Relaxed structures: amorphous SiO2/HfO2 with an oxide layer of 75% Mo and 25% Ra

Each slab has the added oxide between SiO2 below and HfO2 above. Learned potentials melted, quenched and relaxed it. DFT then relaxed only its middle, for up to 12 steps.

A slab (Hf24Mo6O116Ra2Si24), relaxed in r2SCAN:
172
Lattice="10.5 0 0 0 10.5 0 0 0 31" pbc="T T F"
O 3.533 9.895 5.344
O 1.272 0.677 5.433
O 3.287 2.171 5.4
O 3.229 7.18 5.693
O 9.991 2.781 5.787
Si 2.821 0.724 5.947
O 2.45 4.68 5.911
O 9.232 0.253 6.136
O 5.011 3.895 6.088
Si 0.002 1.269 6.194
O 7.404 2.807 6.243
Si 3.462 3.5 6.307
Si 3.416 8.642 6.375
Si 2.376 6.126 6.605
Si 8.826 3.444 6.715
O 8.62 5.064 6.814
O 0.836 6.633 6.767
Si 6.089 3.212 7.091
O 1.993 8.897 7.17
O 4.726 8.61 7.308
O 7.237 9.408 7.262
Si 8.752 9.887 7.436
O 6.768 6.92 7.507
O 3.221 0.674 7.553
O 9.786 8.64 7.608
Si 0.744 7.982 7.697
O 0.48 1.343 7.753
O 5.498 1.942 7.913
O 3.233 3.182 7.906
Si 7.53 5.58 7.929
Si 6.188 8.374 7.925
O 6.457 4.384 8.142
O 3.021 6.167 8.12
O 9.069 2.975 8.257
Si 3.953 1.817 8.455
O 8.807 0.345 8.755
Si 9.789 1.639 8.814
O 1.067 7.533 9.224
O 8.133 6.051 9.363
O 6.465 8.303 9.537
Si 2.368 6.61 9.58
O 3.842 1.556 10.028
O 10.298 1.874 10.284
Si 7.258 7.075 10.303
O 1.92 5.317 10.447
O 3.369 7.529 10.497
O 4.675 3.878 10.852
O 6.064 6.197 10.952
Si 4.308 2.376 11.35
O 8.282 7.646 11.377
Si 5.622 4.877 11.72
Si 0 2.087 11.856
Si 1.172 5.048 11.882
O 10.397 6.041 11.922
Si 3.479 8.36 11.893
O 4.845 9.32 11.92
O 5.654 1.701 12.006
O 0.715 3.503 12.004
O 6.944 3.958 12.072
O 2.288 9.415 12.094
O 0.518 0.712 12.442
Si 9.479 7.292 12.427
O 3.184 2.298 12.484
O 10.349 8.652 12.509
O 9.036 2.301 12.597
Mo 7.268 2.36 12.96
Si 0.946 9.741 12.959
O 4.879 5.228 13.075
O 2.195 5.276 13.098
O 3.571 7.441 13.198
O 7.203 0.414 13.339
Mo 5.528 10.179 13.416
Si 3.555 5.899 13.741
O 8.784 6.883 13.824
Si 3.16 2.067 14.123
O 4.281 0.719 14.224
O 7.023 2.837 14.536
O 5.781 8.939 14.495
O 1.72 1.697 14.622
O 1.155 9.658 14.559
O 3.882 3.258 14.881
O 3.632 5.774 15.316
Mo 9.166 7.235 15.678
O 0.303 6.755 16.004
O 8.892 8.908 15.984
Mo 1.217 0.272 16.132
O 10.413 1.476 16.608
Mo 3.728 4.267 16.623
O 8.218 6.114 16.627
O 2.808 0.536 16.732
O 2.226 3.588 17.135
O 5.064 8.107 17.143
O 4.995 3.298 17.286
O 0.573 9.693 17.374
Ra 9.977 4.122 17.475
Ra 5.341 0.376 17.83
O 3.837 5.71 17.837
Hf 9.567 0.449 18.366
O 8.403 2.129 18.378
Mo 4.996 7.072 18.502
O 7.928 9.828 18.497
O 6.415 6.03 18.732
O 0.676 1.197 19.592
O 5.665 8.419 19.727
O 0.664 7.097 19.913
O 3.625 7.159 19.888
O 3.599 0.905 19.976
O 0.973 4.114 19.994
O 8.862 4.225 20.054
O 3.45 4.108 20.168
Hf 2.224 2.359 20.335
Hf 7.792 2.359 20.286
O 8.391 7.558 20.341
O 8.928 0.519 20.354
Hf 2.065 5.825 20.448
O 6.346 0.905 20.455
Hf 7.537 5.718 20.526
Hf 7.513 9.428 20.504
O 6.399 3.763 20.726
Hf 4.678 0.489 21.623
O 5.932 6.099 21.63
Hf 10.172 7.614 21.572
Hf 4.707 7.797 21.633
O 0.779 9.306 21.616
Hf 10.4 0.5 21.727
Hf 10.209 4.105 21.692
Hf 4.723 4.292 21.669
O 6.039 9.342 21.946
O 1 2.323 21.958
O 3.792 2.382 22.098
O 8.816 2.454 22.068
O 8.787 5.74 22.145
O 0.833 5.801 22.054
O 3.462 5.939 22.115
O 3.513 9.382 22.106
O 8.807 9.372 22.155
O 4.709 0.626 23.777
O 9.96 0.616 23.792
O 4.71 4.123 23.778
O 9.962 4.117 23.794
O 4.71 7.624 23.774
O 9.962 7.62 23.795
O 2.182 0.62 23.973
O 7.434 0.629 23.984
O 2.184 4.123 23.976
O 7.436 4.126 23.983
O 2.181 7.623 23.971
O 7.438 7.627 23.983
Hf 3.301 2.372 24.259
Hf 8.552 2.376 24.278
Hf 3.3 5.875 24.258
Hf 8.553 5.875 24.279
Hf 3.3 9.373 24.256
Hf 8.552 9.378 24.277
Hf 0.72 0.618 25.371
Hf 5.961 0.628 25.366
Hf 0.721 4.119 25.373
Hf 5.962 4.127 25.366
Hf 0.72 7.62 25.373
Hf 5.962 7.627 25.363
O 4.671 2.379 25.734
O 9.929 2.369 25.747
O 4.669 5.88 25.733
O 4.669 9.377 25.73
O 1.871 2.369 25.791
O 7.112 2.379 25.801
O 1.868 5.874 25.791
O 7.109 5.877 25.796
O 9.925 5.868 25.752
O 1.869 9.367 25.791
O 7.109 9.379 25.796
O 9.925 9.376 25.75

A slab (Hf24Mo6O116Ra2Si24), relaxed in r2SCAN:
172
Lattice="10.5 0 0 0 10.5 0 0 0 31" pbc="T T F"
O 6.418 1.572 5.484
O 6.151 4.342 5.51
O 4.098 6.416 5.485
O 1.29 6.825 5.529
O 9.166 7.465 5.629
O 8.534 3.008 5.657
O 7.341 9.453 5.79
O 4.811 10.078 6.049
O 0.769 2.7 6.056
Si 6.956 3.012 6.053
O 10.021 4.987 6.119
Si 5.498 5.743 6.117
O 6.619 6.899 6.061
Si 6.309 0.128 6.243
Si 2.75 7.057 6.224
Si 10.364 6.546 6.259
Si 7.791 7.989 6.344
O 2.642 0.963 6.514
Si 9.867 3.431 6.464
O 2.774 8.665 6.455
Si 3.431 10.082 6.878
Si 2.055 2.389 7.012
O 3.116 3.634 7.032
O 5.06 5.32 7.623
O 2.64 6.227 7.618
O 6.863 2.955 7.686
O 6.517 0.387 7.828
O 10.346 6.828 7.87
O 9.66 3.035 8.039
Si 3.524 4.917 7.976
O 8.091 8.083 7.951
O 3.594 10.123 8.484
O 1.585 2.335 8.57
Si 6.589 1.735 8.713
Si 9.029 7.041 8.79
O 8.13 5.674 8.964
Si 0.254 2.966 9.248
O 5.177 1.937 9.463
O 3.645 4.569 9.548
O 0.577 4.484 9.692
O 7.726 1.511 9.834
Si 3.375 9.639 10.04
O 9.163 7.874 10.184
O 1.867 9.11 10.43
O 6.319 4.396 10.465
Si 7.566 5.423 10.473
O 4.344 8.377 10.482
O 10.319 2.203 10.603
O 7.176 9.563 10.728
Si 4.697 4.477 10.787
O 0.72 6.698 10.861
O 3.691 0.447 10.99
Si 4.787 1.647 11.016
Si 0.156 5.202 11.078
O 7.005 6.849 11.058
Si 7.481 0.597 11.156
O 8.971 5.017 11.236
Si 7.905 8.199 11.177
Si 1.395 7.992 11.542
O 4.309 3.096 11.582
O 4.532 5.828 11.636
O 6.108 1.154 11.841
Si 4.237 7.401 11.806
O 8.816 0.684 12.053
Si 10.101 1.685 12.124
O 2.705 7.441 12.293
O 0.63 4.506 12.422
O 1.01 0.911 12.504
O 8.347 8.452 12.7
O 0.455 8.668 12.703
O 5.175 8.005 12.999
O 9.786 2.645 13.384
O 9.794 6.439 13.415
Si 9.669 8.022 13.525
O 7.819 4.529 13.699
Mo 9.513 4.593 13.695
O 3.043 9.503 13.79
Mo 1.894 0.249 13.996
Mo 5.188 8.767 14.72
O 2.862 1.522 14.785
O 9.585 8.471 15.048
O 5.145 0.059 15.056
O 10.021 4.621 15.344
O 0.725 10.403 15.251
O 6.723 8.329 15.35
O 4.174 8.091 15.915
O 6.122 2.412 16.341
Ra 0.687 2.574 16.321
Hf 4.368 1.212 16.508
O 3.252 5.827 16.69
O 8.092 0.188 16.751
Hf 9.734 9.312 16.808
O 3.427 3.085 16.986
O 8.643 2.893 17.179
Mo 7.41 1.726 17.377
O 2.86 0.452 17.529
O 0.02 0.497 17.788
Mo 3.597 4.65 17.818
O 0.904 8.518 17.829
O 5.647 0.557 17.956
O 5.401 4.624 18.072
Ra 6.173 7.798 18.062
O 8.949 7.955 18.059
O 1.524 4.376 18.522
Hf 1.505 10.257 18.767
O 7.362 1.957 19.3
Hf 10.441 7.698 19.454
O 3.717 5.471 19.622
O 9.474 5.562 19.587
O 10.033 2.826 19.754
O 4.426 9.524 19.771
O 4.603 2.505 19.923
Mo 0.41 4.346 19.949
O 7.085 9.425 19.949
Hf 5.795 0.498 20.01
O 9.992 9.539 19.983
Hf 5.577 4.386 20.177
O 1.808 8.57 20.209
O 6.604 6.134 20.296
O 2.13 0.789 20.524
O 1.05 6.166 20.645
O 1.794 3.855 21.149
Hf 8.456 2.319 21.228
Hf 3.22 9.401 21.249
Hf 3.179 2.275 21.296
O 7.134 3.897 21.329
Hf 8.265 5.746 21.303
Hf 8.51 9.64 21.273
Hf 2.884 5.914 21.377
O 7.141 0.837 21.563
O 9.146 7.601 21.587
O 4.381 0.663 21.833
O 9.63 4.202 21.804
O 4.286 4.301 21.812
O 3.975 7.561 21.81
O 9.652 0.792 21.864
O 3.102 2.413 23.451
O 8.352 2.413 23.454
O 3.102 5.915 23.451
O 8.352 5.914 23.454
O 3.103 9.413 23.451
O 8.353 9.411 23.453
O 5.631 2.412 23.649
O 5.631 5.911 23.648
O 5.631 9.412 23.648
O 0.38 2.41 23.654
O 0.38 5.91 23.652
O 0.381 9.41 23.651
Hf 4.52 0.663 23.936
Hf 9.77 0.658 23.938
Hf 4.519 4.163 23.934
Hf 9.768 4.159 23.939
Hf 4.518 7.662 23.934
Hf 9.768 7.659 23.939
Hf 1.856 2.409 25.038
Hf 7.105 2.411 25.039
Hf 1.856 5.909 25.039
Hf 7.105 5.911 25.039
Hf 1.857 9.408 25.038
Hf 7.104 9.411 25.038
O 3.153 0.661 25.408
O 8.402 0.66 25.411
O 3.151 4.162 25.407
O 8.401 4.163 25.412
O 3.152 7.662 25.41
O 8.401 7.662 25.413
O 0.711 0.658 25.464
O 5.96 0.662 25.461
O 0.71 4.16 25.466
O 5.96 4.163 25.462
O 0.712 7.66 25.463
O 5.96 7.662 25.46

A slab (Hf24Mo6O116Ra2Si24), relaxed in r2SCAN:
172
Lattice="10.5 0 0 0 10.5 0 0 0 31" pbc="T T F"
O 2.559 4.74 5.385
O 4.433 6.752 5.399
O 5.259 4.156 5.454
O 10.474 4.151 5.722
Si 4.066 5.213 5.832
O 2.59 8.597 5.831
O 5.955 1.586 5.939
O 5.133 9.379 5.894
O 7.864 3.404 6.132
O 10.284 9.016 6.109
Si 4.122 8.143 6.238
Si 6.244 3.152 6.319
Si 1.242 4.993 6.336
O 0.971 6.608 6.368
O 7.634 10.082 6.396
Si 1.165 8.214 6.539
Si 6.064 0.06 6.553
Si 9.262 3.897 6.797
Si 8.955 9.348 7.035
O 3.843 5.244 7.431
O 9.126 5.378 7.438
O 8.441 7.936 7.609
O 4.256 7.725 7.836
O 5.896 3.523 7.865
O 1.379 4.453 7.888
O 9.848 2.943 8.011
O 5.434 0.229 8.053
O 1.408 8.662 8.072
O 6.817 6.023 8.212
O 9.446 10.3 8.249
Si 8.358 6.497 8.289
Si 3.867 6.323 8.625
Si 6.134 4.733 8.926
Si 0.545 3.571 8.985
O 7.336 0.838 9.307
Si 5.96 0.048 9.54
O 2.551 6.717 9.453
Si 1.867 8.2 9.536
Si 8.873 0.58 9.578
O 4.867 5.496 9.633
O 1.328 2.517 9.945
O 8.752 6.444 9.872
O 7.054 3.923 9.955
O 0.131 4.721 10.025
O 6.209 9.035 10.128
O 9.179 2.092 10.251
O 0.523 8.056 10.412
O 2.839 9.207 10.378
O 5.183 0.92 10.671
O 9.017 10.076 10.83
Si 8.034 3.096 10.918
Si 9.567 5.498 10.928
Si 1.278 2.056 11.519
O 0.784 0.509 11.559
O 8.749 4.322 11.688
Si 6.136 8.743 11.756
O 7.198 2.214 11.961
Si 0.524 7.74 12.006
Si 3.154 8.985 11.988
Si 6.014 1.135 12.076
O 10.246 6.34 12.129
O 4.615 8.328 12.079
Si 9.926 10.315 12.143
O 2.736 2.251 12.161
O 6.587 10.159 12.419
O 7.01 7.572 12.462
O 2.06 7.885 12.512
O 0.302 2.774 12.662
O 10.181 8.868 12.792
O 3.127 10.331 12.87
O 5.043 1.659 13.221
O 9.311 0.737 13.3
Si 3.457 1.362 13.325
O 1.498 5.365 13.946
O 7.688 5.253 14.063
Mo 7.114 6.825 14.234
Mo 9.893 2.329 14.261
O 3.082 1.766 14.821
O 3.765 8.619 14.784
O 10.051 3.99 14.957
O 8.18 2.091 15.059
O 6.486 10.024 15.064
O 5.708 6.665 15.206
O 8.343 7.732 15.218
O 0.488 1.577 15.337
Mo 1.019 5.173 15.546
O 0.845 8.603 15.593
Mo 7.511 0.552 15.919
Mo 2.634 8.333 15.982
O 2.449 6.456 16.084
O 10.316 6.232 16.406
O 1.812 3.843 16.503
Hf 2.4 1.837 16.695
Hf 9.675 8.172 16.665
O 8.871 10.094 16.653
O 2.465 10.302 16.664
O 6.584 1.236 17.202
O 3.317 8.318 17.684
Ra 4.107 5.555 18.019
O 3.74 2.337 18.111
O 8.143 7.634 18.158
O 1.125 1.311 18.272
O 0.347 8.398 18.431
Hf 1.874 9.735 18.522
Ra 7.871 2.09 19.415
O 6.561 5.907 19.781
Mo 7.845 7.236 19.836
O 2.097 5.816 19.901
O 9.882 0.458 20.029
O 5.72 0.686 19.989
Hf 4.183 1.942 20.035
O 9.39 5.962 19.974
O 2.624 0.441 20.077
O 2.34 8.474 20.05
Hf 0.898 1.794 20.28
O 5.167 3.638 20.343
Hf 0.698 7.325 20.357
O 6.785 8.535 20.437
O 10.256 3.352 20.613
O 9.251 8.233 20.734
O 2.526 3.002 20.91
O 7.681 3.641 21.586
Hf 9.328 4.773 21.644
Hf 2.505 4.873 21.563
Hf 6.12 4.906 21.583
Hf 5.88 10.041 21.624
Hf 2.69 9.658 21.728
Hf 9.661 9.955 21.703
O 4.392 8.739 21.848
O 0.839 8.653 21.957
O 7.801 0.334 22.061
O 0.815 0.795 22.12
O 4.238 0.843 22.107
O 4.248 5.704 22.075
O 0.72 5.859 22.078
O 7.748 6.177 22.096
O 2.514 4.823 23.772
O 6.016 4.823 23.773
O 9.517 4.823 23.771
O 2.516 10.072 23.774
O 6.014 10.072 23.774
O 9.518 10.072 23.774
O 2.516 2.097 23.966
O 6.016 2.098 23.968
O 9.513 2.098 23.966
O 2.515 7.349 23.964
O 6.016 7.349 23.967
O 9.515 7.349 23.966
Hf 0.764 0.983 24.256
Hf 4.265 0.983 24.257
Hf 7.764 0.983 24.257
Hf 0.764 6.233 24.254
Hf 4.265 6.234 24.255
Hf 7.765 6.234 24.255
Hf 2.516 3.569 25.355
Hf 6.016 3.57 25.355
Hf 9.515 3.57 25.355
Hf 2.515 8.819 25.356
Hf 6.016 8.819 25.357
Hf 9.516 8.819 25.357
O 0.764 4.864 25.729
O 4.264 4.863 25.729
O 7.767 4.863 25.728
O 0.766 10.114 25.731
O 4.265 10.113 25.732
O 7.765 10.112 25.731
O 0.764 2.422 25.778
O 4.265 2.422 25.781
O 7.765 2.421 25.784
O 0.766 7.671 25.78
O 4.264 7.671 25.781
O 7.766 7.671 25.782

A slab (Hf24Mo6O116Ra2Si24), relaxed in r2SCAN:
172
Lattice="10.5 0 0 0 10.5 0 0 0 31" pbc="T T F"
O 8.712 0.802 5.452
O 3.571 0.845 5.619
O 0.924 1.578 5.566
O 3.072 6.178 5.608
O 9.361 3.34 5.694
O 2.744 3.464 5.707
O 6.132 10.405 5.85
O 8.337 8.736 5.893
Si 9.87 1.815 6.031
O 0.664 5.128 6.015
Si 2.43 1.911 6.136
O 8.807 6.131 6.103
O 4.128 8.732 6.077
Si 7.721 10.218 6.195
Si 2.249 4.91 6.256
Si 9.651 4.77 6.437
Si 4.583 10.281 6.377
Si 3.612 7.319 6.664
Si 8.448 7.494 6.934
O 4.711 6.505 7.542
O 9.931 1.533 7.635
O 7.008 7.413 7.627
O 2.352 7.602 7.673
O 2.51 1.845 7.763
O 7.852 10.403 7.808
O 2.392 4.998 7.881
O 4.439 0.126 7.98
O 9.295 4.494 8.01
O 9.434 7.773 8.211
O 7.606 2.42 8.304
O 6.715 4.896 8.392
Si 6.062 6.389 8.402
Si 8.604 1.15 8.489
Si 2.115 6.365 8.712
Si 3.667 1.329 8.781
Si 7.96 3.932 8.762
O 4.771 2.489 9.158
O 0.63 6.222 9.307
Si 9.975 7.286 9.629
O 5.933 6.926 9.913
O 3.247 0.335 10.007
O 8.999 0.848 10.017
O 2.968 6.841 9.997
O 8.418 3.769 10.306
O 8.817 6.554 10.485
Si 4.11 3.123 10.629
O 0.012 8.48 10.596
O 3.724 4.669 10.823
O 2.659 2.483 11.003
O 0.929 0.541 11.116
Si 2.464 0.898 11.284
Si 9.884 0.904 11.362
O 6.293 4.839 11.4
Si 3.284 6.13 11.396
Si 5.997 6.431 11.437
O 5.114 2.593 11.787
Si 8.761 3.54 11.864
O 9.872 2.383 12.005
Si 8.669 6.458 12.105
O 4.585 6.777 12.099
Si 10.285 8.802 12.184
O 9.429 10.174 12.329
O 7.16 6.977 12.399
Si 6.087 3.671 12.501
O 9.129 4.972 12.534
O 2.139 6.393 12.512
O 3.097 0.329 12.676
O 7.506 2.967 12.721
O 9.556 7.537 12.874
O 1.147 8.813 13.044
O 2.797 3.641 13.682
Si 1.955 7.537 13.672
O 5.392 4.294 13.806
O 3.349 8.369 13.984
O 5.511 9.99 13.994
Mo 3.879 10.153 14.249
Mo 4.045 3.344 14.781
O 3.86 1.482 14.954
O 1.31 6.865 14.984
O 0.626 3.982 15.603
O 9.164 5.931 15.692
O 6.014 3.086 15.898
Mo 0.32 5.582 16.069
O 3.42 9.806 16.098
O 3.46 4.003 16.247
O 3.459 6.97 16.784
O 7.759 10.372 16.767
O 10.369 1.163 17.043
Ra 7.672 7.485 17.387
Mo 3.519 8.515 17.471
Mo 6.445 3.237 17.581
Ra 2.53 1.743 17.71
O 8.044 2.49 17.685
Mo 8.978 0.486 17.818
O 0.387 5.638 17.844
O 6.165 5.023 17.974
O 5.162 8.829 18.132
O 5.251 2.033 18.189
O 9.622 9.328 18.316
O 2.079 8.932 18.377
O 8.936 0.915 19.691
O 1.383 3.55 19.783
O 9.35 7.054 19.814
O 3.92 0.255 19.939
O 6.61 3.513 19.896
O 4.114 3.683 19.942
O 1.365 7.052 19.92
O 4.101 7.104 19.894
O 6.618 7.222 19.854
O 6.489 0.105 19.968
O 1.053 0.298 19.954
O 9.37 3.719 20.011
Hf 0.298 8.746 19.989
Hf 0.183 5.372 20.134
Hf 5.43 5.381 20.12
Hf 5.374 1.851 20.325
Hf 5.395 8.89 20.297
Hf 0.119 2.053 20.421
Hf 7.94 0.171 21.449
Hf 2.779 3.676 21.438
Hf 7.974 3.661 21.449
Hf 2.766 7.105 21.426
Hf 8.053 7.162 21.383
Hf 2.629 0.179 21.466
O 1.609 5.34 21.639
O 6.875 5.413 21.558
O 1.655 8.888 21.563
O 9.432 9.043 21.589
O 6.89 8.887 21.737
O 6.853 1.889 21.772
O 1.6 1.97 21.805
O 4.118 1.926 21.924
O 4.175 5.415 21.863
O 9.417 5.478 21.875
O 4.139 8.911 21.889
O 9.372 1.907 21.971
O 3.007 0.182 23.567
O 8.26 0.177 23.565
O 3.008 3.67 23.558
O 8.262 3.688 23.557
O 3.013 7.159 23.564
O 8.265 7.187 23.556
O 5.537 3.679 23.745
O 5.538 7.175 23.747
O 0.286 0.178 23.772
O 5.532 0.18 23.761
O 0.285 3.681 23.759
O 0.292 7.182 23.756
Hf 4.416 1.93 24.047
Hf 9.673 1.931 24.05
Hf 4.417 5.425 24.041
Hf 9.672 5.434 24.043
Hf 4.424 8.925 24.045
Hf 9.673 8.928 24.055
Hf 7.004 0.18 25.146
Hf 1.757 3.677 25.146
Hf 7.001 3.683 25.138
Hf 1.756 7.173 25.148
Hf 7.006 7.178 25.138
Hf 1.757 0.177 25.155
O 3.047 1.93 25.524
O 8.293 1.937 25.512
O 3.046 5.416 25.518
O 8.293 5.437 25.508
O 3.048 8.92 25.512
O 8.296 8.929 25.521
O 0.606 1.931 25.58
O 5.854 1.936 25.571
O 0.603 5.431 25.576
O 5.852 5.43 25.567
O 0.608 8.923 25.585
O 5.857 8.926 25.569

A slab (Hf24Mo6O116Ra2Si24), relaxed in r2SCAN:
172
Lattice="10.5 0 0 0 10.5 0 0 0 31" pbc="T T F"
O 4.519 5.859 5.423
O 4.384 8.617 5.524
O 6.736 7.377 5.562
O 4.951 3.143 5.757
O 8.844 5.83 5.9
Si 5.155 7.275 5.946
O 5.227 0.574 5.959
O 8.979 3.137 6.099
O 2.621 10.382 6.212
O 0.638 4.596 6.356
Si 4.517 4.554 6.414
Si 4.161 9.939 6.431
Si 8.043 7.101 6.497
O 8.569 0.456 6.605
Si 9.541 4.578 6.616
O 9.036 8.365 6.559
O 1.422 2.11 6.667
Si 5.426 1.963 6.774
Si 8.461 1.982 7.121
O 3.075 4.313 7.107
Si 1.598 0.597 7.247
Si 1.624 3.633 7.221
O 6.899 2.22 7.34
Si 9.264 9.726 7.395
O 0.322 10.137 7.44
O 5.689 4.797 7.521
O 5.017 7.252 7.572
O 7.51 6.721 7.994
O 4.508 1.939 8.128
O 4.37 9.854 8.07
O 9.303 4.631 8.249
Si 6.006 6.187 8.293
O 9.339 2.092 8.502
O 2.257 0.732 8.726
O 1.1 3.578 8.774
Si 3.866 0.668 8.912
O 8.564 9.489 8.863
Si 10.008 3.449 9.134
O 5.862 6.399 9.872
O 10.291 7.582 10.108
Si 9.063 8.685 10.197
O 4.121 0.553 10.489
O 9.597 3.59 10.682
O 7.798 7.937 10.845
O 6.912 3.774 11.067
Si 6.435 7.175 11.187
O 9.645 9.854 11.176
O 4.259 4.936 11.274
O 1.698 5.95 11.353
O 1.623 0.376 11.536
Si 0.496 7.049 11.512
Si 8.37 3.474 11.75
Si 3.215 0.525 11.845
O 5.469 8.308 11.809
Si 5.739 4.556 11.92
Si 0.477 9.895 12.101
Si 3.042 5.547 12.194
O 1.084 8.402 12.225
O 8.382 1.917 12.307
O 6.443 5.987 12.297
O 9.799 6.504 12.412
O 3.45 1.911 12.586
O 3.615 9.742 12.746
O 3.49 6.955 12.889
O 8.587 4.375 13.046
Si 4.345 8.328 12.966
O 5.377 3.591 13.157
O 2.884 4.397 13.348
O 10.432 10.496 13.532
Si 3.888 3.077 13.627
Si 9.49 5.574 13.725
Mo 8.955 1.118 13.872
O 0.255 5.077 14.479
O 4.901 8.312 14.527
O 7.627 0.343 14.634
O 8.487 6.496 14.706
O 9.502 2.303 14.926
O 3.805 2.61 15.126
O 10.271 8.282 15.368
O 2.636 9.597 15.417
O 6.428 3.98 15.583
O 2.356 7.202 15.993
Mo 4.037 7.705 16.092
Mo 1.09 9.18 16.144
Ra 1.991 4.443 16.181
O 4.762 6.164 16.447
O 0.367 0.353 16.503
Mo 8.76 7.111 16.465
Ra 5.518 1.072 16.668
O 7.257 6.249 17.091
Mo 6.318 4.575 17.155
O 9.999 6.233 17.183
O 8.38 1.281 17.303
O 8.325 8.58 17.469
O 4.41 8.738 17.475
O 4.79 3.69 17.724
O 0.488 2.813 17.794
O 7.683 3.682 17.834
O 1.146 8.65 17.788
Mo 9.981 1.307 17.874
O 10.178 10.427 19.098
O 2.606 4.781 19.447
O 6.14 10.075 19.354
O 6.186 4.869 19.525
O 6.168 7.557 19.517
O 2.755 10.066 19.544
O 9.516 2.227 19.63
O 2.713 2.308 19.619
O 6.16 2.311 19.629
O 9.676 4.752 19.625
O 2.741 7.551 19.619
Hf 7.817 8.721 19.612
O 9.715 7.783 19.716
Hf 4.445 8.858 19.821
Hf 0.949 3.629 19.9
Hf 4.4 3.598 19.853
Hf 1.088 8.808 19.884
Hf 7.887 3.655 19.963
Hf 6.228 0.909 21.031
O 8.079 10.269 20.953
Hf 2.75 0.929 21.08
Hf 2.687 6.161 21.069
Hf 6.168 6.231 21.081
Hf 9.682 6.232 21.072
Hf 9.735 0.905 21.167
O 4.412 5.043 21.292
O 0.945 5.064 21.35
O 0.93 10.271 21.336
O 4.508 10.284 21.307
O 7.91 5.091 21.387
O 0.901 2.335 21.507
O 4.447 2.308 21.535
O 0.989 7.556 21.536
O 4.478 7.596 21.507
O 7.868 7.606 21.454
O 7.936 2.291 21.578
O 2.699 1.177 23.215
O 6.191 1.175 23.217
O 9.685 1.175 23.217
O 2.695 6.433 23.191
O 6.188 6.429 23.195
O 9.687 6.43 23.191
O 2.695 3.704 23.4
O 6.191 3.701 23.411
O 9.691 3.701 23.406
O 2.697 8.96 23.389
O 6.2 8.958 23.392
O 9.695 8.959 23.39
Hf 0.944 2.589 23.698
Hf 4.442 2.586 23.703
Hf 7.94 2.587 23.704
Hf 0.946 7.844 23.669
Hf 4.447 7.841 23.67
Hf 7.945 7.84 23.673
Hf 2.694 5.182 24.779
Hf 6.191 5.182 24.787
Hf 9.692 5.181 24.782
Hf 2.698 10.419 24.793
Hf 6.198 10.419 24.796
Hf 9.696 10.419 24.794
O 0.942 6.473 25.141
O 4.44 6.473 25.148
O 7.94 6.474 25.149
O 0.945 1.215 25.168
O 4.444 1.213 25.177
O 7.94 1.216 25.178
O 0.945 4.034 25.215
O 4.439 4.031 25.223
O 7.943 4.034 25.221
O 0.947 9.271 25.207
O 4.449 9.27 25.207
O 7.949 9.271 25.212
